Relaxed structures: P-3m1 PtS2(0001) on R3m GeTe(11-20)

10 cells of PtS2(0001) on 4 of GeTe(11-20), with [1-100] along [2-201]; the film is strained by −0.4% and −5.0% in the plane and +4.2% along its normal. The learned potential PET-MAD placed the film on the substrate, for up to three pairs of terminations. DFT then relaxed up to 6 Å on each side of the interface, with the rest of the substrate held and the rest of the film rigid, and the same atoms of each slab alone.

The interface (44 Ge, 50 Pt, 100 S and 44 Te atoms), relaxed in r2SCAN+rVV10:
238
Lattice="0.281 6.0019 0 -17.278 0 0 0 0 61.44" pbc="T T F"
Te -13.173 2.761 6.912
Te -8.854 2.761 6.912
Te -4.534 2.761 6.912
Te -0.215 2.761 6.912
Ge -13.258 0.068 7.181
Ge -8.939 0.068 7.181
Ge -4.619 0.068 7.181
Ge -0.3 0.068 7.181
Ge -15.198 2.937 8.792
Ge -10.879 2.937 8.792
Ge -6.559 2.937 8.792
Ge -2.24 2.937 8.792
Te -15.194 5.783 8.985
Te -10.875 5.783 8.985
Te -6.555 5.783 8.985
Te -2.236 5.783 8.985
Te -13.136 2.795 11.178
Te -8.817 2.795 11.178
Te -4.497 2.795 11.178
Te -0.178 2.795 11.178
Ge -13.045 0.078 11.258
Ge -8.726 0.078 11.258
Ge -4.406 0.078 11.258
Ge -0.087 0.078 11.258
Ge -14.996 2.988 13.242
Ge -10.677 2.988 13.242
Ge -6.358 2.988 13.242
Ge -2.038 2.988 13.242
Te -15.145 5.795 13.242
Te -10.825 5.795 13.242
Te -6.506 5.795 13.242
Te -2.186 5.795 13.242
Te -13.126 2.794 15.331
Te -8.806 2.794 15.331
Te -4.487 2.794 15.331
Te -0.167 2.794 15.331
Ge -12.696 5.989 15.331
Ge -8.377 5.989 15.331
Ge -4.057 5.989 15.331
Ge 0.262 5.989 15.331
Ge -14.996 2.988 17.419
Ge -10.677 2.988 17.419
Ge -6.358 2.988 17.419
Ge -2.038 2.988 17.419
Te -15.145 5.795 17.419
Te -10.825 5.795 17.419
Te -6.506 5.795 17.419
Te -2.186 5.795 17.419
Te -13.126 2.794 19.507
Te -8.806 2.794 19.507
Te -4.487 2.794 19.507
Te -0.167 2.794 19.507
Ge -12.696 5.989 19.507
Ge -8.377 5.989 19.507
Ge -4.057 5.989 19.507
Ge 0.262 5.989 19.507
Ge -14.996 2.988 21.595
Ge -10.677 2.988 21.595
Ge -6.358 2.988 21.595
Ge -2.038 2.988 21.595
Te -15.145 5.795 21.595
Te -10.825 5.795 21.595
Te -6.506 5.795 21.595
Te -2.186 5.795 21.595
Ge -13.047 0.08 23.582
Ge -8.726 0.081 23.585
Ge -4.408 0.082 23.585
Ge -0.092 0.08 23.581
Te -13.139 2.795 23.643
Te -8.821 2.797 23.648
Te -4.496 2.794 23.648
Te -0.177 2.792 23.643
Te -15.216 5.809 25.848
Te -6.57 5.817 25.849
Te -2.254 5.817 25.847
Ge -15.226 2.965 25.892
Ge -10.887 2.969 25.892
Ge -6.555 2.982 25.9
Ge -2.255 2.978 25.902
Te -10.891 5.809 25.857
Ge -13.268 0.135 27.699
Ge -8.944 0.15 27.698
Ge -4.621 0.166 27.695
Ge -0.3 0.152 27.696
Te -13.211 2.783 27.743
Te -8.857 2.8 27.741
Te -4.526 2.834 27.766
Te -0.236 2.817 27.763
S -14.842 1.122 30.779
S -11.393 1.125 30.803
S -7.945 1.107 30.798
S -4.49 1.09 30.782
S -1.03 1.101 30.767
S -6.097 4.141 30.785
S -2.615 4.133 30.759
S -16.409 4.152 30.781
S -12.961 4.171 30.831
S -9.546 4.166 30.831
Pt -16.564 2.135 32.048
Pt -2.742 2.122 32.045
Pt -13.108 2.147 32.078
Pt -9.653 2.141 32.083
Pt -6.198 2.126 32.062
Pt -14.695 5.147 32.1
Pt -7.784 5.135 32.11
Pt -4.329 5.118 32.072
Pt -0.873 5.126 32.063
Pt -11.239 5.153 32.136
S -2.868 0.13 33.33
S -16.707 0.15 33.345
S -14.835 3.134 33.347
S -4.451 3.112 33.339
S -1.006 3.119 33.328
S -6.308 0.138 33.355
S -13.248 0.17 33.388
S -9.767 0.163 33.392
S -11.366 3.135 33.37
S -7.901 3.123 33.359
S -15.018 1.15 36.182
S -11.562 1.15 36.182
S -8.107 1.15 36.182
S -4.651 1.15 36.182
S -1.195 1.15 36.182
S -16.605 4.151 36.182
S -13.149 4.151 36.182
S -9.694 4.151 36.182
S -6.238 4.151 36.182
S -2.783 4.151 36.182
Pt -16.728 2.153 37.464
Pt -13.272 2.153 37.464
Pt -9.817 2.153 37.464
Pt -6.361 2.153 37.464
Pt -2.906 2.153 37.464
Pt -14.86 5.154 37.464
Pt -11.404 5.154 37.464
Pt -7.949 5.154 37.464
Pt -4.493 5.154 37.464
Pt -1.037 5.154 37.464
S -16.85 0.155 38.747
S -13.394 0.155 38.747
S -9.939 0.155 38.747
S -6.483 0.155 38.747
S -3.027 0.155 38.747
S -14.982 3.156 38.747
S -11.526 3.156 38.747
S -8.07 3.156 38.747
S -4.615 3.156 38.747
S -1.159 3.156 38.747
S -15.018 1.15 41.488
S -11.562 1.15 41.488
S -8.107 1.15 41.488
S -4.651 1.15 41.488
S -1.195 1.15 41.488
S -16.605 4.151 41.488
S -13.149 4.151 41.488
S -9.694 4.151 41.488
S -6.238 4.151 41.488
S -2.783 4.151 41.488
Pt -16.728 2.153 42.77
Pt -13.272 2.153 42.77
Pt -9.817 2.153 42.77
Pt -6.361 2.153 42.77
Pt -2.906 2.153 42.77
Pt -14.86 5.154 42.77
Pt -11.404 5.154 42.77
Pt -7.949 5.154 42.77
Pt -4.493 5.154 42.77
Pt -1.037 5.154 42.77
S -16.85 0.155 44.053
S -13.394 0.155 44.053
S -9.939 0.155 44.053
S -6.483 0.155 44.053
S -3.027 0.155 44.053
S -14.982 3.156 44.053
S -11.526 3.156 44.053
S -8.07 3.156 44.053
S -4.615 3.156 44.053
S -1.159 3.156 44.053
S -15.018 1.15 46.794
S -11.562 1.15 46.794
S -8.107 1.15 46.794
S -4.651 1.15 46.794
S -1.195 1.15 46.794
S -16.605 4.151 46.794
S -13.149 4.151 46.794
S -9.694 4.151 46.794
S -6.238 4.151 46.794
S -2.783 4.151 46.794
Pt -16.728 2.153 48.075
Pt -13.272 2.153 48.075
Pt -9.817 2.153 48.075
Pt -6.361 2.153 48.075
Pt -2.906 2.153 48.075
Pt -14.86 5.154 48.075
Pt -11.404 5.154 48.075
Pt -7.949 5.154 48.075
Pt -4.493 5.154 48.075
Pt -1.037 5.154 48.075
S -16.85 0.155 49.359
S -13.394 0.155 49.359
S -9.939 0.155 49.359
S -6.483 0.155 49.359
S -3.027 0.155 49.359
S -14.982 3.156 49.359
S -11.526 3.156 49.359
S -8.07 3.156 49.359
S -4.615 3.156 49.359
S -1.159 3.156 49.359
S -15.144 1.15 52.076
S -11.689 1.15 52.076
S -8.233 1.15 52.076
S -4.777 1.15 52.076
S -1.322 1.15 52.076
S -16.732 4.151 52.076
S -13.276 4.151 52.076
S -9.82 4.151 52.076
S -6.365 4.151 52.076
S -2.909 4.151 52.076
Pt -16.859 2.151 53.346
Pt -13.403 2.151 53.346
Pt -9.948 2.151 53.346
Pt -6.492 2.151 53.346
Pt -3.037 2.151 53.346
Pt -14.991 5.152 53.346
Pt -11.535 5.152 53.346
Pt -8.079 5.152 53.346
Pt -4.624 5.152 53.346
Pt -1.168 5.152 53.346
S -16.985 0.155 54.639
S -13.53 0.155 54.639
S -10.074 0.155 54.639
S -6.619 0.155 54.639
S -3.163 0.155 54.639
S -15.117 3.156 54.639
S -11.662 3.156 54.639
S -8.206 3.156 54.639
S -4.75 3.156 54.639
S -1.295 3.156 54.639

The strained slab of P-3m1 PtS2(0001) alone (50 Pt and 100 S atoms), relaxed in r2SCAN+rVV10:
150
Lattice="0.281 6.0019 0 -17.278 0 0 0 0 38.4" pbc="T T F"
S -14.853 1.116 7.334
S -11.397 1.116 7.335
S -7.941 1.116 7.334
S -4.485 1.117 7.334
S -1.03 1.116 7.334
S -16.439 4.117 7.334
S -12.984 4.117 7.334
S -9.529 4.117 7.334
S -6.073 4.117 7.334
S -2.618 4.118 7.335
Pt -16.569 2.119 8.627
Pt -13.113 2.119 8.627
Pt -9.656 2.119 8.627
Pt -6.201 2.12 8.627
Pt -2.745 2.12 8.627
Pt -14.7 5.12 8.626
Pt -11.244 5.12 8.627
Pt -7.788 5.12 8.626
Pt -4.334 5.121 8.627
Pt -0.877 5.12 8.627
S -16.696 0.123 9.898
S -13.241 0.123 9.898
S -9.784 0.122 9.898
S -6.33 0.123 9.898
S -2.873 0.123 9.897
S -14.828 3.124 9.898
S -11.372 3.124 9.897
S -7.916 3.124 9.898
S -4.461 3.125 9.898
S -1.006 3.124 9.899
S -14.982 1.127 12.609
S -11.527 1.127 12.609
S -8.071 1.127 12.609
S -4.615 1.127 12.609
S -1.16 1.127 12.609
S -16.569 4.128 12.609
S -13.114 4.128 12.609
S -9.658 4.128 12.609
S -6.203 4.128 12.609
S -2.747 4.128 12.609
Pt -16.692 2.131 13.891
Pt -13.237 2.131 13.891
Pt -9.781 2.131 13.891
Pt -6.326 2.131 13.891
Pt -2.87 2.131 13.891
Pt -14.824 5.132 13.891
Pt -11.368 5.132 13.891
Pt -7.913 5.132 13.891
Pt -4.457 5.132 13.891
Pt -1.002 5.132 13.891
S -16.814 0.133 15.174
S -13.359 0.133 15.174
S -9.903 0.133 15.174
S -6.447 0.133 15.174
S -2.992 0.133 15.174
S -14.946 3.134 15.174
S -11.49 3.134 15.174
S -8.035 3.134 15.174
S -4.579 3.134 15.174
S -1.124 3.134 15.174
S -14.982 1.127 17.915
S -11.527 1.127 17.915
S -8.071 1.127 17.915
S -4.615 1.127 17.915
S -1.16 1.127 17.915
S -16.569 4.128 17.915
S -13.114 4.128 17.915
S -9.658 4.128 17.915
S -6.203 4.128 17.915
S -2.747 4.128 17.915
Pt -16.692 2.131 19.197
Pt -13.237 2.131 19.197
Pt -9.781 2.131 19.197
Pt -6.326 2.131 19.197
Pt -2.87 2.131 19.197
Pt -14.824 5.132 19.197
Pt -11.368 5.132 19.197
Pt -7.913 5.132 19.197
Pt -4.457 5.132 19.197
Pt -1.002 5.132 19.197
S -16.814 0.133 20.48
S -13.359 0.133 20.48
S -9.903 0.133 20.48
S -6.447 0.133 20.48
S -2.992 0.133 20.48
S -14.946 3.134 20.48
S -11.49 3.134 20.48
S -8.035 3.134 20.48
S -4.579 3.134 20.48
S -1.124 3.134 20.48
S -14.982 1.127 23.221
S -11.527 1.127 23.221
S -8.071 1.127 23.221
S -4.615 1.127 23.221
S -1.16 1.127 23.221
S -16.569 4.128 23.221
S -13.114 4.128 23.221
S -9.658 4.128 23.221
S -6.203 4.128 23.221
S -2.747 4.128 23.221
Pt -16.692 2.131 24.503
Pt -13.237 2.131 24.503
Pt -9.781 2.131 24.503
Pt -6.326 2.131 24.503
Pt -2.87 2.131 24.503
Pt -14.824 5.132 24.503
Pt -11.368 5.132 24.503
Pt -7.913 5.132 24.503
Pt -4.457 5.132 24.503
Pt -1.002 5.132 24.503
S -16.814 0.133 25.786
S -13.359 0.133 25.786
S -9.903 0.133 25.786
S -6.447 0.133 25.786
S -2.992 0.133 25.786
S -14.946 3.134 25.786
S -11.49 3.134 25.786
S -8.035 3.134 25.786
S -4.579 3.134 25.786
S -1.124 3.134 25.786
S -15.109 1.128 28.503
S -11.653 1.128 28.503
S -8.197 1.128 28.503
S -4.742 1.128 28.503
S -1.286 1.128 28.503
S -16.696 4.129 28.503
S -13.24 4.129 28.503
S -9.785 4.129 28.503
S -6.329 4.129 28.503
S -2.874 4.129 28.503
Pt -16.823 2.128 29.773
Pt -13.368 2.128 29.773
Pt -9.912 2.128 29.773
Pt -6.457 2.128 29.773
Pt -3.001 2.128 29.773
Pt -14.955 5.129 29.773
Pt -11.5 5.129 29.773
Pt -8.044 5.129 29.773
Pt -4.588 5.129 29.773
Pt -1.133 5.129 29.773
S -16.95 0.133 31.066
S -13.494 0.133 31.066
S -10.039 0.133 31.066
S -6.583 0.133 31.066
S -3.127 0.133 31.066
S -15.082 3.134 31.066
S -11.626 3.134 31.066
S -8.17 3.134 31.066
S -4.715 3.134 31.066
S -1.259 3.134 31.066
